Relaxed structures from a DFT study of the MnP-type NiSi(010) / 4 atomic planes of hcp Ti(0001) / bcc W(110) junction

They can include metastable forms and reference structures, such as a clean host or a free molecule. Learned potentials proposed many of the starting structures, and made any amorphous part.

The stack (43 Ni, 43 Si, 48 Ti and 65 W atoms), relaxed in r2SCAN under constraints:
199
Lattice="7.661 0 0 -2.697 11.595 0 0 0 44" pbc="T T F"
Si 1.637 0.182 6.5
Si 6.115 0.77 6.5
Ni 2.66 2.349 6.5
Ni 0.435 3.817 6.5
Si 5.845 4.047 6.5
Si 2.663 4.635 6.5
Ni -0.793 6.214 6.5
Ni 4.643 7.682 6.5
Si 2.392 7.912 6.5
Si -0.79 8.5 6.5
Ni 3.416 10.079 6.5
Ni 1.191 11.547 6.5
Si 4.217 1.575 8.125
Si 1.035 2.164 8.125
Ni 6.445 2.393 8.125
Ni 4.22 3.861 8.125
Si 0.764 5.44 8.125
Si 5.243 6.029 8.125
Ni 2.992 6.258 8.125
Ni 0.767 7.726 8.125
Si 4.973 9.305 8.125
Si 1.79 9.894 8.125
Ni -0.461 10.123 8.125
Ni -2.686 11.591 8.125
Si 1.637 0.182 9.75
Si 6.115 0.77 9.75
Ni 2.66 2.349 9.75
Ni 0.435 3.817 9.75
Si 5.845 4.047 9.75
Si 2.663 4.635 9.75
Ni -0.793 6.214 9.75
Ni 4.643 7.682 9.75
Si 2.392 7.912 9.75
Si -0.79 8.5 9.75
Ni 3.416 10.079 9.75
Ni 1.191 11.547 9.75
Ni 0.007 0.008 11.387
Si 4.218 1.582 11.368
Si 1.025 2.16 11.37
Ni 6.432 2.398 11.362
Ni 4.202 3.865 11.367
Si 0.751 5.439 11.37
Si 5.228 6.021 11.372
Ni 2.974 6.256 11.391
Ni 0.77 7.733 11.355
Si 4.993 9.306 11.375
Si 1.814 9.88 11.364
Ni -0.448 10.128 11.376
Ni 1.208 11.52 12.929
Si 1.643 0.226 13.003
Si 6.109 0.798 13.037
Ni 2.621 2.347 13.01
Ni 0.391 3.802 12.962
Si 5.812 3.994 13.035
Si 2.642 4.629 13.02
Ni -0.817 6.198 12.995
Ni 4.668 7.685 12.984
Si 2.397 7.967 13.006
Si -0.745 8.489 13.008
Ni 3.47 10.088 12.991
Si 0.719 5.418 14.526
Ni 2.9 6.331 14.508
Ni -0.377 10.186 14.519
Ni 0.051 0.059 14.636
Si 4.097 1.455 14.578
Ni 4.157 3.802 14.591
Si 5.154 5.951 14.59
Si 5.132 9.323 14.585
Si 0.98 2.194 14.683
Ni 6.34 2.325 14.741
Ni 0.802 7.814 14.692
Si 1.923 9.965 14.661
Ni 4.686 7.652 16.004
Ni 0.289 3.726 16.176
Ni 3.686 10.065 16.18
Si -0.78 7.093 16.279
Ni 1.122 11.399 16.329
Si 2.531 3.68 16.398
Si 5.695 3.986 16.406
Si 2.504 7.877 16.394
Si 6.165 0.706 16.453
Si -1.378 11.152 16.49
Ni 4.352 2.193 16.627
Ni 3.89 5.418 16.583
Ni 1.266 5.976 16.588
Si 0.304 9.287 16.574
Ti 1.95 1.779 18.14
Ti 5.501 8.689 18.117
Ti 2.535 9.649 18.35
Ti 6.736 2.675 18.401
Ti 6.137 5.672 18.374
Ti 0.664 7.633 18.518
Ti 4.666 0.827 18.621
Ti 4.087 3.744 18.632
Ti 1.271 4.61 18.563
Ti 3.356 6.658 18.567
Ti 4.752 11.436 18.603
Ti -0.192 10.568 18.702
Ti -1.222 7.378 20.624
Ti 3.734 8.386 20.609
Ti 2.919 0.687 20.75
Ti 0.278 1.587 20.662
Ti -0.557 4.457 20.693
Ti 5.178 2.446 20.846
Ti 2.287 3.411 20.787
Ti 4.418 5.421 20.797
Ti 1.61 6.336 20.782
Ti 1.022 9.235 20.792
Ti -1.83 10.149 20.81
Ti 3.026 11.171 20.796
Ti 6.903 2.771 23.135
Ti 3.987 3.797 23.136
Ti 6.053 5.686 23.128
Ti 3.25 6.69 23.133
Ti 0.466 7.624 23.113
Ti 5.399 8.548 23.068
Ti 2.708 9.523 23.096
Ti -0.058 10.499 23.109
Ti 4.835 11.473 23.091
Ti 4.768 0.753 23.15
Ti 2.03 1.772 23.15
Ti 1.171 4.737 23.162
Ti 5.049 2.461 25.332
Ti 0.341 1.441 25.387
Ti -1.274 7.32 25.435
Ti 3.722 8.262 25.442
Ti 1.05 9.217 25.44
Ti -1.642 10.161 25.439
Ti 3.228 0.46 25.463
Ti 2.057 3.521 25.46
Ti -0.809 4.479 25.474
Ti 4.104 5.441 25.477
Ti 1.4 6.384 25.459
Ti 3.315 11.107 25.471
W -0.035 0.237 27.788
W 5.082 1.141 27.762
W 2.524 2.039 27.753
W -0.039 2.933 27.752
W 5.063 3.826 27.77
W 2.526 4.731 27.814
W -0.027 5.609 27.786
W 5.062 6.496 27.767
W 2.479 7.391 27.761
W -0.108 8.276 27.753
W 4.969 9.166 27.755
W 2.384 10.059 27.766
W -0.185 10.942 27.785
W 3.813 0.263 30.042
W 6.332 4.711 30.041
W 3.764 5.609 30.043
W 1.193 6.504 30.04
W -1.371 7.393 30.033
W 3.724 8.285 30.032
W 1.158 9.176 30.032
W -1.408 10.067 30.034
W 3.684 10.963 30.035
W 1.25 1.154 30.051
W 6.352 2.043 30.055
W 3.796 2.929 30.059
W 1.234 3.818 30.055
W -0.007 0.256 32.309
W 5.091 1.148 32.311
W 2.525 2.041 32.311
W -0.042 2.935 32.311
W 5.055 3.829 32.311
W 2.492 4.721 32.31
W -0.072 5.612 32.306
W 5.026 6.504 32.305
W 2.459 7.396 32.305
W -0.107 8.287 32.306
W 4.987 9.179 32.305
W 2.422 10.07 32.304
W -0.141 10.961 32.305
W 3.823 0.261 34.582
W 1.259 1.153 34.582
W 6.355 2.045 34.582
W 3.79 2.937 34.582
W 1.226 3.829 34.582
W 6.322 4.721 34.582
W 3.757 5.613 34.582
W 1.193 6.505 34.582
W -1.372 7.397 34.582
W 3.724 8.289 34.582
W 1.159 9.18 34.582
W -1.405 10.072 34.582
W 3.691 10.964 34.582
W -0.007 0.261 36.857
W 5.089 1.153 36.857
W 2.525 2.045 36.857
W -0.04 2.937 36.857
W 5.056 3.829 36.857
W 2.491 4.721 36.857
W -0.073 5.613 36.857
W 5.023 6.505 36.857
W 2.458 7.397 36.857
W -0.106 8.289 36.857
W 4.99 9.18 36.857
W 2.425 10.072 36.857
W -0.139 10.964 36.857

The stack (42 Ni, 42 Si, 48 Ti and 65 W atoms), relaxed in r2SCAN under constraints:
197
Lattice="7.661 0 0 -2.697 11.595 0 0 0 44" pbc="T T F"
Si 1.637 0.182 6.5
Si 6.115 0.77 6.5
Ni 2.66 2.349 6.5
Ni 0.435 3.817 6.5
Si 5.845 4.047 6.5
Si 2.663 4.635 6.5
Ni -0.793 6.214 6.5
Ni 4.643 7.682 6.5
Si 2.392 7.912 6.5
Si -0.79 8.5 6.5
Ni 3.416 10.079 6.5
Ni 1.191 11.547 6.5
Si 4.217 1.575 8.125
Si 1.035 2.164 8.125
Ni 6.445 2.393 8.125
Ni 4.22 3.861 8.125
Si 0.764 5.44 8.125
Si 5.243 6.029 8.125
Ni 2.992 6.258 8.125
Ni 0.767 7.726 8.125
Si 4.973 9.305 8.125
Si 1.79 9.894 8.125
Ni -0.461 10.123 8.125
Ni -2.686 11.591 8.125
Si 1.637 0.182 9.75
Si 6.115 0.77 9.75
Ni 2.66 2.349 9.75
Ni 0.435 3.817 9.75
Si 5.845 4.047 9.75
Si 2.663 4.635 9.75
Ni -0.793 6.214 9.75
Ni 4.643 7.682 9.75
Si 2.392 7.912 9.75
Si -0.79 8.5 9.75
Ni 3.416 10.079 9.75
Ni 1.191 11.547 9.75
Ni 4.216 3.825 11.34
Si 5.219 5.998 11.339
Ni 0.014 0.02 11.389
Si 4.217 1.528 11.407
Si 1.036 2.151 11.378
Ni 6.434 2.376 11.375
Si 0.757 5.45 11.352
Ni 2.972 6.264 11.382
Ni 0.772 7.76 11.391
Si 4.971 9.345 11.35
Si 1.806 9.946 11.404
Ni -0.455 10.141 11.365
Si 2.641 4.554 12.912
Ni -0.815 6.218 12.918
Ni 4.663 7.702 12.906
Si 1.663 0.161 13.023
Ni 2.669 2.316 13.001
Ni 0.402 3.805 12.954
Si 5.817 4.032 12.984
Si 2.43 7.994 12.972
Si -0.815 8.544 12.985
Ni 3.429 10.103 13.05
Si 6.125 0.799 13.059
Ni 1.227 11.542 13.105
Ni 2.974 6.224 14.32
Ni 0.727 7.698 14.425
Si 5.191 6.069 14.525
Si 1.006 2.25 14.634
Ni 4.208 3.889 14.639
Si 0.734 5.485 14.55
Si 5.031 9.345 14.579
Ni 0.051 0.019 14.669
Si 4.201 1.611 14.716
Ni 6.424 2.445 14.708
Ni -0.414 10.121 14.702
Si 1.86 9.691 14.824
Si 1.812 0.384 16.085
Si 5.933 4.217 16.135
Si 2.627 4.833 16.086
Ni -0.915 6.286 16.149
Si 6.102 0.668 16.167
Ni 2.621 2.49 16.19
Ni 0.509 3.981 16.194
Ni 2.567 7.727 16.233
Ni 1.282 11.479 16.2
Si -0.205 8.416 16.335
Ni 3.518 10.016 16.306
Si 4.91 7.906 16.439
Ti 0.173 1.827 17.744
Ti 4.83 2.535 17.682
Ti 1.337 6.514 17.817
Ti -1.855 10.306 17.783
Ti 4.337 5.67 17.905
Ti 1.114 9.49 18.187
Ti 2.141 3.758 18.347
Ti 2.772 0.814 18.403
Ti -0.702 4.655 18.409
Ti -1.244 7.659 18.502
Ti 3.639 8.583 18.521
Ti 2.987 11.431 18.48
Ti 7.57 0.095 20.321
Ti 6.609 2.8 20.312
Ti 4.053 3.968 20.271
Ti 3.204 6.703 20.379
Ti -0.225 10.561 20.396
Ti 4.458 1.223 20.478
Ti 1.627 2.176 20.493
Ti 1.073 5.064 20.484
Ti 5.87 5.985 20.532
Ti 0.661 7.84 20.47
Ti 5.347 8.925 20.632
Ti 2.486 9.88 20.724
Ti 2.736 0.81 22.741
Ti 5.533 0.021 22.793
Ti -0.017 1.808 22.761
Ti 4.919 2.787 22.77
Ti 2.233 3.711 22.772
Ti -0.577 4.606 22.753
Ti 4.304 5.63 22.82
Ti 1.596 6.642 22.836
Ti -1.143 7.496 22.845
Ti 3.643 8.402 22.804
Ti -2.13 10.576 22.841
Ti 0.625 9.545 22.879
Ti 2.569 9.859 24.968
Ti 7.018 0.283 25.144
Ti 4.258 1.207 25.132
Ti 1.574 2.153 25.112
Ti 6.545 3.098 25.114
Ti 3.877 4.055 25.122
Ti 1.208 4.984 25.098
Ti 6.21 5.911 25.14
Ti 5.593 8.771 25.137
Ti -0.473 10.918 25.102
Ti 3.511 6.879 25.179
Ti 0.778 7.844 25.182
W 5.22 2.258 27.436
W 2.634 3.156 27.431
W 0.05 4.044 27.426
W 5.125 4.927 27.437
W 2.539 5.824 27.444
W 2.543 8.5 27.448
W -0.016 9.391 27.436
W 5.082 10.281 27.427
W 2.524 11.178 27.431
W 2.682 0.494 27.474
W 0.132 1.375 27.456
W -0.032 6.712 27.464
W 5.077 7.592 27.492
W 6.488 0.468 29.715
W 3.921 1.362 29.711
W 1.351 2.258 29.709
W 6.447 3.148 29.706
W 3.88 4.04 29.708
W 1.314 4.931 29.709
W -1.249 5.82 29.715
W 3.84 6.716 29.719
W 1.272 7.613 29.718
W -1.291 8.506 29.732
W 3.808 9.396 29.734
W 1.253 10.282 29.731
W -1.308 11.171 29.727
W 2.648 0.475 31.984
W 0.085 1.366 31.98
W 5.183 2.257 31.979
W 2.616 3.147 31.98
W 0.05 4.039 31.981
W 5.145 4.931 31.981
W 2.579 5.823 31.981
W 0.015 6.715 31.982
W 5.112 7.605 31.986
W 2.55 8.498 31.986
W -0.015 9.392 31.986
W 5.079 10.286 31.987
W 2.514 11.18 31.986
W 6.478 0.473 34.258
W 3.914 1.365 34.258
W 1.349 2.257 34.258
W 6.445 3.149 34.258
W 3.881 4.041 34.258
W 1.316 4.933 34.258
W -1.249 5.824 34.258
W 3.848 6.716 34.258
W 1.283 7.608 34.258
W -1.282 8.5 34.258
W 3.814 9.392 34.258
W 1.25 10.284 34.258
W -1.315 11.176 34.258
W 2.648 0.473 36.533
W 0.083 1.365 36.533
W 5.18 2.257 36.533
W 2.615 3.149 36.533
W 0.05 4.041 36.533
W 5.146 4.933 36.533
W 2.582 5.824 36.533
W 0.017 6.716 36.533
W 5.113 7.608 36.533
W 2.549 8.5 36.533
W -0.016 9.392 36.533
W 5.08 10.284 36.533
W 2.516 11.176 36.533

One of the parted halves (42 Ni and 42 Si atoms), relaxed in r2SCAN with the first 36 atoms held:
84
Lattice="7.661 0 0 -2.697 11.595 0 0 0 44" pbc="T T F"
Si 1.637 0.182 6.5
Si 6.115 0.77 6.5
Ni 2.66 2.349 6.5
Ni 0.435 3.817 6.5
Si 5.845 4.047 6.5
Si 2.663 4.635 6.5
Ni -0.793 6.214 6.5
Ni 4.643 7.682 6.5
Si 2.392 7.912 6.5
Si -0.79 8.5 6.5
Ni 3.416 10.079 6.5
Ni 1.191 11.547 6.5
Si 4.217 1.575 8.125
Si 1.035 2.164 8.125
Ni 6.445 2.393 8.125
Ni 4.22 3.861 8.125
Si 0.764 5.44 8.125
Si 5.243 6.029 8.125
Ni 2.992 6.258 8.125
Ni 0.767 7.726 8.125
Si 4.973 9.305 8.125
Si 1.79 9.894 8.125
Ni -0.461 10.123 8.125
Ni -2.686 11.591 8.125
Si 1.637 0.182 9.75
Si 6.115 0.77 9.75
Ni 2.66 2.349 9.75
Ni 0.435 3.817 9.75
Si 5.845 4.047 9.75
Si 2.663 4.635 9.75
Ni -0.793 6.214 9.75
Ni 4.643 7.682 9.75
Si 2.392 7.912 9.75
Si -0.79 8.5 9.75
Ni 3.416 10.079 9.75
Ni 1.191 11.547 9.75
Ni 0.009 0.007 11.371
Si 4.224 1.58 11.359
Si 1.027 2.159 11.358
Ni 6.437 2.397 11.37
Ni 4.218 3.872 11.371
Si 0.771 5.446 11.359
Si 5.236 6.025 11.359
Ni 2.984 6.263 11.369
Ni 0.765 7.737 11.371
Si 4.98 9.311 11.359
Si 1.783 9.89 11.358
Ni -0.469 10.127 11.37
Si 1.641 0.188 12.994
Si 6.11 0.771 12.997
Ni 2.66 2.351 12.955
Ni 0.435 3.818 12.959
Si 5.849 4.053 12.993
Si 2.657 4.636 12.996
Ni -0.793 6.216 12.956
Ni 4.644 7.683 12.961
Si 2.397 7.918 12.993
Si -0.796 8.501 12.996
Ni 3.416 10.081 12.956
Ni 1.191 11.548 12.96
Ni 0.019 0.002 14.601
Si 4.225 1.603 14.592
Si 1.01 2.156 14.592
Ni 6.437 2.389 14.607
Ni 4.227 3.867 14.601
Si 0.774 5.466 14.591
Si 5.217 6.019 14.592
Ni 2.984 6.253 14.607
Ni 0.776 7.731 14.601
Si 4.981 9.333 14.592
Si 1.765 9.885 14.592
Ni -0.469 10.119 14.608
Ni 2.668 2.324 16.032
Ni 0.457 3.807 16.016
Ni -0.784 6.188 16.031
Ni 4.665 7.671 16.014
Ni 3.423 10.054 16.032
Ni 1.213 11.538 16.015
Si 1.711 0.267 16.132
Si 6.036 0.696 16.124
Si 5.919 4.13 16.132
Si 2.583 4.561 16.126
Si 2.466 7.996 16.132
Si -0.87 8.424 16.123

One of the parted halves (48 Ti and 65 W atoms), relaxed in r2SCAN with the first 26 atoms held:
113
Lattice="7.661 0 0 -2.697 11.595 0 0 0 44" pbc="T T F"
W 5.541 0.652 34.225
W 2.977 1.543 34.225
W 0.412 2.435 34.225
W 5.508 3.327 34.225
W 2.944 4.219 34.225
W 0.379 5.111 34.225
W 5.475 6.003 34.225
W 2.911 6.895 34.225
W 0.346 7.787 34.225
W 5.442 8.679 34.225
W 2.878 9.571 34.225
W 0.313 10.463 34.225
W -2.252 11.355 34.225
W 1.711 0.652 36.5
W 6.807 1.543 36.5
W 4.243 2.435 36.5
W 1.678 3.327 36.5
W -0.887 4.219 36.5
W 4.209 5.111 36.5
W 1.645 6.003 36.5
W -0.92 6.895 36.5
W 4.176 7.787 36.5
W 1.612 8.679 36.5
W -0.953 9.571 36.5
W 4.143 10.463 36.5
W 1.579 11.355 36.5
Ti -0.024 1.676 18.224
Ti 4.857 2.622 18.181
Ti 2.063 3.6 18.198
Ti -0.724 4.564 18.205
Ti 4.17 5.527 18.18
Ti 1.405 6.505 18.165
Ti -1.371 7.482 18.191
Ti 3.517 8.437 18.206
Ti 0.749 9.402 18.188
Ti -2.024 10.374 18.201
Ti 2.752 0.737 18.274
Ti 2.846 11.358 18.251
Ti 3.785 3.86 20.346
Ti 0.994 4.864 20.343
Ti 5.868 5.831 20.347
Ti 3.104 6.768 20.346
Ti 0.348 7.741 20.344
Ti 7.29 0.005 20.389
Ti 4.488 1 20.414
Ti 1.661 1.977 20.41
Ti 6.541 2.908 20.375
Ti 5.227 8.722 20.363
Ti 2.448 9.678 20.37
Ti -0.31 10.624 20.373
Ti -0.798 4.63 22.745
Ti 4.12 5.558 22.745
Ti 1.366 6.514 22.749
Ti 2.741 0.67 22.791
Ti -0.148 1.691 22.799
Ti 4.701 2.704 22.795
Ti 1.949 3.71 22.759
Ti -1.374 7.47 22.754
Ti 3.537 8.429 22.761
Ti 0.782 9.402 22.783
Ti -1.983 10.37 22.795
Ti 2.886 11.3 22.798
Ti 1.682 2.022 24.975
Ti 6.381 3.045 25.04
Ti 4.672 0.965 25.075
Ti 3.501 4.013 25.095
Ti 0.737 4.959 25.107
Ti 5.692 5.902 25.09
Ti 3.01 6.851 25.08
Ti 0.338 7.802 25.083
Ti 5.328 8.745 25.085
Ti 2.652 9.685 25.105
Ti -0.051 10.63 25.131
Ti 4.855 11.591 25.123
W 1.704 0.647 27.412
W 6.804 1.541 27.393
W 4.24 2.434 27.391
W 1.685 3.333 27.406
W -0.859 4.236 27.435
W 4.252 5.122 27.424
W 1.682 6.008 27.407
W -0.902 6.901 27.401
W 4.174 7.789 27.398
W 1.588 8.676 27.404
W -0.994 9.57 27.414
W 4.097 10.456 27.435
W 1.547 11.339 27.452
W 5.532 0.658 29.697
W 2.971 1.546 29.701
W 0.415 2.432 29.698
W 5.516 3.321 29.693
W 2.953 4.213 29.683
W 0.385 5.108 29.679
W 5.477 6.003 29.678
W 2.911 6.894 29.675
W 0.345 7.786 29.676
W 5.441 8.677 29.678
W 2.876 9.567 29.684
W 0.305 10.463 29.686
W -2.263 11.36 29.686
W 4.211 5.112 31.948
W 1.648 6.003 31.947
W -0.918 6.894 31.947
W 4.177 7.785 31.948
W 1.61 8.677 31.948
W -0.956 9.569 31.948
W 4.142 10.461 31.949
W 1.712 0.649 31.954
W 6.808 1.543 31.954
W 4.241 2.437 31.954
W 1.676 3.33 31.953
W -0.887 4.221 31.951
W 1.578 11.352 31.953

One of the parted halves (48 Ti and 65 W atoms, net moment 13.2 μB), relaxed in r2SCAN with the first 26 atoms held:
113
Lattice="7.661 0 0 -2.697 11.595 0 0 0 44" pbc="T T F"
W 5.541 0.652 34.225
W 2.977 1.543 34.225
W 0.412 2.435 34.225
W 5.508 3.327 34.225
W 2.944 4.219 34.225
W 0.379 5.111 34.225
W 5.475 6.003 34.225
W 2.911 6.895 34.225
W 0.346 7.787 34.225
W 5.442 8.679 34.225
W 2.878 9.571 34.225
W 0.313 10.463 34.225
W -2.252 11.355 34.225
W 1.711 0.652 36.5
W 6.807 1.543 36.5
W 4.243 2.435 36.5
W 1.678 3.327 36.5
W -0.887 4.219 36.5
W 4.209 5.111 36.5
W 1.645 6.003 36.5
W -0.92 6.895 36.5
W 4.176 7.787 36.5
W 1.612 8.679 36.5
W -0.953 9.571 36.5
W 4.143 10.463 36.5
W 1.579 11.355 36.5
Ti 4.862 2.638 18.138
Ti 2.079 3.608 18.131
Ti -0.705 4.573 18.132
Ti 4.179 5.537 18.124
Ti 1.411 6.511 18.118
Ti -1.358 7.482 18.128
Ti 3.533 8.444 18.142
Ti 0.761 9.408 18.147
Ti 2.775 0.716 18.174
Ti -0.014 1.678 18.156
Ti -2.015 10.376 18.154
Ti 2.864 11.344 18.171
Ti 6.565 2.91 20.348
Ti 3.793 3.864 20.333
Ti 1.012 4.845 20.318
Ti 5.892 5.817 20.318
Ti 3.123 6.768 20.324
Ti 0.36 7.735 20.329
Ti 5.251 8.708 20.34
Ti 2.477 9.669 20.35
Ti 7.298 0.002 20.365
Ti 4.509 0.981 20.376
Ti 1.7 1.956 20.363
Ti -0.291 10.629 20.355
Ti -0.772 4.628 22.743
Ti 4.151 5.551 22.743
Ti 1.402 6.502 22.746
Ti 2.786 0.668 22.787
Ti -0.099 1.68 22.787
Ti 4.735 2.685 22.791
Ti 1.973 3.692 22.755
Ti -1.34 7.457 22.753
Ti 3.576 8.42 22.763
Ti 0.827 9.393 22.788
Ti -1.935 10.356 22.8
Ti 2.931 11.295 22.802
Ti 1.735 2.004 24.981
Ti 6.43 3.03 25.026
Ti 4.737 0.944 25.092
Ti 3.533 4.001 25.086
Ti 0.758 4.952 25.103
Ti 5.708 5.894 25.091
Ti 3.025 6.843 25.078
Ti 0.354 7.795 25.08
Ti 5.347 8.738 25.084
Ti 2.676 9.677 25.104
Ti -0.022 10.624 25.13
Ti 4.898 11.58 25.123
W 1.703 0.645 27.419
W 6.805 1.541 27.395
W 4.24 2.433 27.391
W 1.683 3.333 27.403
W -0.862 4.235 27.432
W 4.251 5.123 27.425
W 1.683 6.008 27.407
W -0.899 6.901 27.4
W 4.177 7.79 27.398
W 1.591 8.676 27.404
W -0.991 9.57 27.412
W 4.098 10.459 27.431
W 1.545 11.338 27.456
W 5.533 0.658 29.696
W 2.971 1.547 29.701
W 0.414 2.433 29.698
W 5.516 3.322 29.694
W 2.954 4.213 29.683
W 0.387 5.107 29.678
W 5.478 6.003 29.678
W 2.912 6.894 29.675
W 0.346 7.785 29.675
W 5.441 8.677 29.677
W 2.877 9.566 29.683
W 0.307 10.462 29.687
W -2.262 11.359 29.686
W 4.211 5.112 31.948
W 1.648 6.003 31.947
W -0.917 6.894 31.947
W 4.177 7.785 31.948
W 1.611 8.677 31.948
W -0.956 9.569 31.948
W 4.142 10.461 31.949
W 1.712 0.649 31.954
W 6.809 1.542 31.954
W 4.242 2.437 31.954
W 1.676 3.33 31.953
W -0.887 4.222 31.951
W 1.578 11.352 31.952

One of the parted halves (42 Ni, 42 Si and 48 Ti atoms), relaxed in r2SCAN with the first 36 atoms held:
132
Lattice="7.661 0 0 -2.697 11.595 0 0 0 44" pbc="T T F"
Si 1.637 0.182 6.5
Si 6.115 0.77 6.5
Ni 2.66 2.349 6.5
Ni 0.435 3.817 6.5
Si 5.845 4.047 6.5
Si 2.663 4.635 6.5
Ni -0.793 6.214 6.5
Ni 4.643 7.682 6.5
Si 2.392 7.912 6.5
Si -0.79 8.5 6.5
Ni 3.416 10.079 6.5
Ni 1.191 11.547 6.5
Si 4.217 1.575 8.125
Si 1.035 2.164 8.125
Ni 6.445 2.393 8.125
Ni 4.22 3.861 8.125
Si 0.764 5.44 8.125
Si 5.243 6.029 8.125
Ni 2.992 6.258 8.125
Ni 0.767 7.726 8.125
Si 4.973 9.305 8.125
Si 1.79 9.894 8.125
Ni -0.461 10.123 8.125
Ni -2.686 11.591 8.125
Si 1.637 0.182 9.75
Si 6.115 0.77 9.75
Ni 2.66 2.349 9.75
Ni 0.435 3.817 9.75
Si 5.845 4.047 9.75
Si 2.663 4.635 9.75
Ni -0.793 6.214 9.75
Ni 4.643 7.682 9.75
Si 2.392 7.912 9.75
Si -0.79 8.5 9.75
Ni 3.416 10.079 9.75
Ni 1.191 11.547 9.75
Ni 0.01 0.002 11.369
Si 4.219 1.576 11.372
Si 1.03 2.164 11.372
Ni 6.44 2.395 11.37
Ni 4.218 3.868 11.369
Si 0.766 5.441 11.373
Si 5.238 6.03 11.372
Ni 2.987 6.26 11.37
Ni 0.765 7.733 11.369
Si 4.975 9.306 11.373
Si 1.786 9.894 11.371
Ni -0.466 10.125 11.37
Si 1.633 0.178 13
Si 6.12 0.777 13.005
Ni 2.659 2.349 12.981
Ni 0.435 3.82 12.993
Si 5.842 4.043 12.999
Si 2.666 4.642 13.004
Ni -0.794 6.215 12.98
Ni 4.643 7.686 12.995
Si 2.388 7.909 12.999
Si -0.786 8.508 13.005
Ni 3.414 10.08 12.981
Ni 1.19 11.55 12.992
Si 4.211 1.588 14.628
Si 1.024 2.172 14.621
Ni 4.218 3.855 14.634
Si 0.757 5.455 14.628
Si 5.231 6.034 14.62
Ni 0.763 7.721 14.634
Si 4.966 9.321 14.629
Si 1.777 9.903 14.62
Ni -2.688 11.587 14.637
Ni 6.443 2.396 14.654
Ni 2.989 6.262 14.654
Ni -0.464 10.127 14.657
Si 2.478 7.969 16.148
Si 1.725 0.239 16.153
Si 6.09 0.679 16.165
Ni 2.619 2.302 16.205
Ni 0.487 3.848 16.187
Si 5.932 4.1 16.152
Si 2.636 4.544 16.161
Ni -0.836 6.165 16.205
Ni 4.694 7.712 16.186
Si -0.817 8.407 16.165
Ni 3.372 10.032 16.205
Ni 1.243 11.58 16.192
Ti 0.108 1.746 17.825
Ti 4.747 2.488 17.763
Ti 4.316 5.607 17.824
Ti 1.293 6.355 17.752
Ti 0.864 9.475 17.823
Ti -2.159 10.218 17.754
Ti 2.684 0.715 18.436
Ti 2.071 3.661 18.432
Ti -0.767 4.58 18.432
Ti -1.385 7.524 18.435
Ti 3.441 8.444 18.429
Ti 2.827 11.39 18.437
Ti 7.441 0.016 20.312
Ti 6.523 2.692 20.314
Ti 3.981 3.878 20.316
Ti 3.072 6.561 20.316
Ti 0.528 7.74 20.311
Ti -0.382 10.418 20.317
Ti 4.383 1.141 20.494
Ti 1.511 2.05 20.517
Ti 0.931 5.005 20.491
Ti 5.721 5.905 20.516
Ti 5.131 8.872 20.494
Ti 2.266 9.765 20.513
Ti 2.693 0.643 22.708
Ti -0.757 4.513 22.716
Ti -1.349 7.517 22.747
Ti 3.449 8.377 22.722
Ti 2.865 11.377 22.737
Ti -0.219 1.758 22.828
Ti 4.753 2.818 22.828
Ti 2.1 3.659 22.754
Ti 3.997 5.622 22.831
Ti 1.306 6.677 22.826
Ti 0.541 9.489 22.834
Ti -2.145 10.545 22.828
Ti 4.389 1.018 24.83
Ti 1.631 1.966 24.831
Ti 0.932 4.892 24.847
Ti 5.838 5.833 24.839
Ti 5.148 8.756 24.842
Ti 2.389 9.706 24.837
Ti 7.114 0.116 25.049
Ti 6.441 3.018 25.025
Ti 2.994 6.877 25.026
Ti 0.212 7.844 25.045
Ti -0.46 10.755 25.033
Ti 3.661 3.982 25.057
